Relaxed surfaces of RuTlV6 (Pm-3)

Miller indices refer to the conventional cell with roughly a = 4.9 Å. A slab's termination, or an adsorbate's site, needn't be the most stable one. Unless it was free, the lattice is the bulk crystal's, which may come from another functional.

A (100) slab (3 Ru, 3 Tl and 18 V atoms), relaxed in r2SCAN with the first 8 atoms held:
24
Lattice="4.8489 0 0 0 4.8489 0 0 0 27.8249" pbc="T T F"
V 0 2.424 12.129
Ru 0 0 13.271
V 2.424 1.143 13.271
V 2.424 3.706 13.271
V 0 2.424 14.414
V 1.143 0 15.696
V 3.706 0 15.696
Tl 2.424 2.424 15.696
V 0 2.424 7.396
Ru 0 0 8.379
V 2.424 1.228 8.415
V 2.424 3.621 8.415
V 0 2.424 9.54
V 1.144 0 10.841
V 3.705 0 10.841
Tl 2.424 2.424 10.859
V 0 2.424 17.011
Ru 0 0 18.02
V 2.424 1.195 18.184
V 2.424 3.654 18.184
V 0 2.424 19.363
V 1.242 0 20.234
V 3.607 0 20.234
Tl 2.424 2.424 21.037

A (210) slab (10 Ru, 10 Tl and 60 V atoms), relaxed in r2SCAN:
80
Lattice="4.8489 0 0 0 21.6851 0 0 0 25.4026" pbc="T T F"
Ru 0 21.546 7.606
Tl 2.424 3.195 7.8
Tl 2.424 14.026 7.828
V 0 4.558 8.221
V 2.424 0.45 8.318
V 0 15.353 8.255
V 1.37 8.564 8.441
V 3.479 8.564 8.441
V 2.424 6 8.506
V 2.424 11.32 8.476
V 2.424 16.874 8.507
V 1.252 19.414 8.471
V 3.597 19.414 8.471
V 0 2.202 9.003
V 0 12.989 9.009
Ru 0 6.569 9.432
Ru 0 17.407 9.456
V 0 0.059 9.907
V 0 10.923 9.896
V 2.424 1.676 10.407
V 1.201 4.309 10.427
V 3.648 4.309 10.427
V 2.424 12.517 10.444
V 1.197 15.154 10.439
V 3.651 15.154 10.439
V 2.424 7.025 10.514
V 2.424 17.866 10.502
Tl 2.424 9.754 10.639
Tl 2.424 20.609 10.608
V 0 8.53 11.111
V 0 19.41 11.149
Ru 0 2.176 11.582
Ru 0 13.008 11.57
V 0 6.6 12.191
V 0 17.44 12.215
V 2.424 2.682 12.513
V 2.424 13.516 12.531
V 1.101 0.006 12.695
V 3.748 0.006 12.695
Tl 2.424 5.421 12.701
V 1.101 10.836 12.708
V 3.748 10.836 12.708
Tl 2.424 16.264 12.701
V 2.424 8.161 12.89
V 2.424 19.012 12.871
V 0 4.243 13.211
V 0 15.088 13.187
Ru 0 8.666 13.82
Ru 0 19.52 13.833
V 0 2.313 14.292
V 0 13.118 14.254
Tl 2.424 1.089 14.763
Tl 2.424 11.919 14.795
V 2.424 3.817 14.888
V 2.424 14.662 14.9
V 1.201 6.533 14.976
V 3.648 6.533 14.976
V 2.424 9.167 14.996
V 1.197 17.374 14.963
V 3.651 17.374 14.963
V 2.424 20.011 14.959
V 0 10.784 15.495
V 0 21.605 15.506
Ru 0 15.121 15.947
Ru 0 4.273 15.97
V 0 8.64 16.4
V 0 19.538 16.394
V 2.424 4.843 16.897
V 1.252 13.113 16.932
V 3.597 13.113 16.932
V 2.424 15.653 16.896
V 2.424 21.207 16.927
V 1.37 2.279 16.961
V 3.479 2.279 16.961
V 2.424 10.393 17.084
V 0 17.175 17.147
V 0 6.284 17.182
Tl 2.424 7.647 17.602
Tl 2.424 18.502 17.574
Ru 0 10.982 17.797

A (110) slab (6 Ru, 6 Tl and 36 V atoms), relaxed in r2SCAN:
48
Lattice="4.8489 0 0 0 13.7149 0 0 0 24.8462" pbc="T T F"
V 1.525 11.541 7.387
V 3.324 11.541 7.387
V 2.424 2.919 8.424
Tl 2.424 6.481 8.404
V 0 7.988 8.417
V 2.424 9.246 8.389
Tl 2.424 0.137 8.618
V 0 1.427 8.591
Ru 0 10.224 8.941
Ru 0 3.591 9.118
V 2.424 11.174 9.81
V 0 12.872 9.881
V 2.424 4.253 9.957
V 0 5.994 9.991
V 1.202 8.428 10.644
V 3.646 8.428 10.644
V 1.184 1.686 10.77
V 3.665 1.686 10.77
V 0 11.231 11.396
V 2.424 6.083 11.534
V 0 4.36 11.607
V 2.424 12.964 11.561
Tl 2.424 10.273 12.325
Ru 0 0 12.423
Ru 0 6.857 12.423
Tl 2.424 3.442 12.521
V 0 9.354 13.239
V 2.424 0.75 13.285
V 2.424 7.632 13.313
V 0 2.484 13.45
V 1.184 12.029 14.077
V 3.665 12.029 14.077
V 1.202 5.287 14.202
V 3.646 5.287 14.202
V 0 7.721 14.855
V 2.424 9.462 14.889
V 0 0.843 14.965
V 2.424 2.541 15.037
Ru 0 10.124 15.728
Ru 0 3.491 15.905
Tl 2.424 13.578 16.228
V 0 12.288 16.255
V 0 5.727 16.429
Tl 2.424 7.234 16.443
V 2.424 10.796 16.422
V 2.424 4.468 16.457
V 1.525 2.174 17.459
V 3.324 2.174 17.459

A (111) slab (8 Ru, 8 Tl and 48 V atoms), relaxed in r2SCAN:
64
Lattice="6.8574 0 0 0 11.8774 0 0 0 25.7582" pbc="T T F"
Ru 6.854 0.021 7.714
Tl 0.037 3.967 8.119
Tl 3.406 9.904 8.142
V 5.047 2.005 8.221
V 2.739 0.66 8.267
V 2.684 3.29 8.273
V 6.121 6.573 8.275
V 1.45 8.02 8.277
V 6.02 9.247 8.266
V 5.11 0.025 9.369
V 0.916 1.492 9.356
V 4.274 4.297 9.377
V 1.582 6.014 9.393
V 4.412 7.496 9.388
V 0.85 10.349 9.367
Ru 3.434 1.963 10.299
Ru 6.857 7.935 10.328
V 6.021 2.561 10.704
V 1.595 3.944 10.699
V 6.043 5.366 10.677
V 2.615 8.519 10.705
V 5.051 9.868 10.744
V 2.667 11.304 10.752
Tl 3.419 5.944 11.432
Tl 0.012 11.87 11.488
V 1.691 2.063 12.135
V 4.345 3.455 12.134
V 0.798 6.38 12.146
V 4.238 0.444 12.152
V 5.126 7.979 12.17
V 0.941 9.366 12.162
Ru 6.851 3.961 12.859
Ru 3.435 9.896 12.899
V 6.048 1.535 13.606
V 2.488 4.491 13.596
V 5.16 5.878 13.588
V 2.63 7.477 13.613
V 5.941 10.402 13.624
V 1.738 11.794 13.624
Tl 3.417 1.987 14.27
Tl 0.01 7.913 14.327
V 0.761 2.553 15.006
V 5.235 3.989 15.014
V 0.814 5.338 15.053
V 4.243 8.491 15.081
V 1.834 9.913 15.059
V 4.265 11.296 15.055
Ru 3.43 5.922 15.43
Ru 6.853 0.017 15.46
V 2.513 0.487 16.402
V 5.176 1.955 16.389
V 2.579 3.508 16.391
V 5.874 6.361 16.37
V 1.847 7.843 16.366
V 6.013 9.56 16.382
V 0.69 1.319 17.491
V 4.267 4.61 17.492
V 1.979 5.837 17.481
V 4.165 7.284 17.483
V 0.745 10.567 17.485
V 5.239 11.852 17.537
Tl 0.022 3.953 17.616
Tl 3.392 9.89 17.639
Ru 3.432 1.959 18.044

A (201) slab (10 Ru, 10 Tl and 60 V atoms), relaxed in r2SCAN:
80
Lattice="4.8489 0 0 0 21.6851 0 0 0 25.4026" pbc="T T F"
Tl 2.424 0.98 6.898
V 2.424 18.75 8.044
V 2.424 7.973 8.08
V 0 0.496 8.445
Ru 0 8.932 8.442
Ru 0 19.722 8.389
V 0 11.367 8.507
V 1.226 2.955 8.57
V 3.623 2.955 8.57
V 0 6.632 8.565
V 1.055 13.801 8.616
V 3.794 13.801 8.616
V 0 17.413 8.575
V 2.424 9.82 8.899
V 2.424 20.597 8.911
Tl 2.424 5.389 9.041
Tl 2.424 16.176 9.038
V 2.424 1.022 9.932
V 2.424 11.901 9.92
V 0 4.916 10.523
V 0 15.776 10.531
Ru 0 2.136 10.601
V 1.192 7.546 10.576
V 3.657 7.546 10.576
V 0 10.384 10.593
V 1.187 18.376 10.556
V 3.662 18.376 10.556
V 0 21.18 10.551
Ru 0 12.972 10.718
V 2.424 3.241 10.979
V 2.424 14.078 10.994
Tl 2.424 9.722 11.679
Tl 2.424 20.547 11.672
V 2.424 5.518 12.061
V 2.424 16.351 12.065
V 0 3.873 12.526
V 1.16 1.101 12.649
V 3.689 1.101 12.649
V 0 14.708 12.567
Ru 0 6.506 12.701
Ru 0 17.348 12.701
V 1.16 11.91 12.753
V 3.689 11.91 12.753
V 0 19.989 12.836
V 0 9.138 12.876
V 2.424 7.493 13.341
V 2.424 18.346 13.338
Tl 2.424 3.289 13.723
Tl 2.424 14.15 13.731
V 2.424 9.77 14.424
V 2.424 20.618 14.408
Ru 0 0.039 14.685
V 0 2.627 14.809
V 1.192 5.465 14.827
V 3.657 5.465 14.827
Ru 0 10.875 14.801
V 1.187 16.321 14.846
V 3.662 16.321 14.846
V 0 8.095 14.879
V 0 13.516 14.851
V 0 18.92 14.872
V 2.424 1.11 15.483
V 2.424 11.989 15.471
Tl 2.424 7.623 16.362
Tl 2.424 18.52 16.364
V 2.424 3.191 16.504
V 2.424 14.099 16.492
V 0 6.379 16.837
V 1.226 10.056 16.833
V 3.623 10.056 16.833
V 0 17.283 16.827
V 1.055 20.895 16.787
V 3.794 20.895 16.787
V 0 1.644 16.895
Ru 0 4.079 16.961
V 0 12.515 16.958
Ru 0 14.974 17.014
V 2.424 5.038 17.323
V 2.424 15.946 17.358
Tl 2.424 12.031 18.504
